Relaxed point defects in CdAlSbSe (Pmn21)

Each is one defect in a periodic cell, named by the atoms that it adds and removes. Nearby atoms may have rearranged, and its site needn't be the most stable one. Unless it was free, the lattice is the bulk crystal's, which may come from another functional.

Cd in place of one Se atom (Al12Cd13Sb12Se11, charge +4), relaxed in r2SCAN:
48
Lattice="0 8.6185 -6.1774 0 8.6185 6.1774 13.0426 0 0" pbc="T T T"
Se 2.252 9.694 -4.369
Se 6.495 9.687 -4.424
Se 10.846 9.678 -4.429
Al 6.51 11.799 -3.254
Al 2.282 11.807 -3.172
Al 10.856 11.875 -3.147
Cd 2.23 7.427 -2.886
Cd 6.524 7.429 -2.927
Cd 10.858 7.383 -2.774
Sb 8.623 3.323 -1.755
Sb 0.12 3.311 -1.715
Sb 4.425 3.3 -1.681
Sb 0.038 11.864 -1.732
Sb 4.416 11.922 -1.668
Sb 8.662 11.861 -1.715
Se 0.038 7.555 -1.368
Se 4.378 7.56 -1.339
Se 8.675 7.558 -1.325
Al 8.672 5.45 -0.159
Al 4.393 5.464 -0.152
Al 4.367 14.083 -0.18
Al 0.07 5.49 -0.15
Al 8.593 13.958 -0.131
Cd 0.079 9.783 0.12
Cd 4.4 9.828 0.1
Cd 8.674 9.834 0.132
Cd 11.099 16.15 0.108
Cd 4.356 1.276 0.153
Cd 8.564 1.368 0.173
Al 0.004 13.564 0.215
Cd 0.119 1.687 0.458
Sb 10.903 5.221 1.273
Sb 2.212 5.285 1.37
Sb 6.548 5.334 1.395
Sb 2.25 14.021 1.432
Sb 6.472 13.998 1.416
Sb 10.728 13.822 1.571
Se 2.224 9.747 1.695
Se 6.544 9.677 1.714
Se 10.908 9.705 1.673
Cd 10.365 7.379 2.789
Cd 2.684 7.451 2.916
Al 2.301 11.802 2.947
Al 6.488 11.783 2.866
Cd 6.432 7.428 3.158
Al 10.907 11.522 3.211
Se 4.404 7.606 4.873
Se 8.764 7.556 4.903
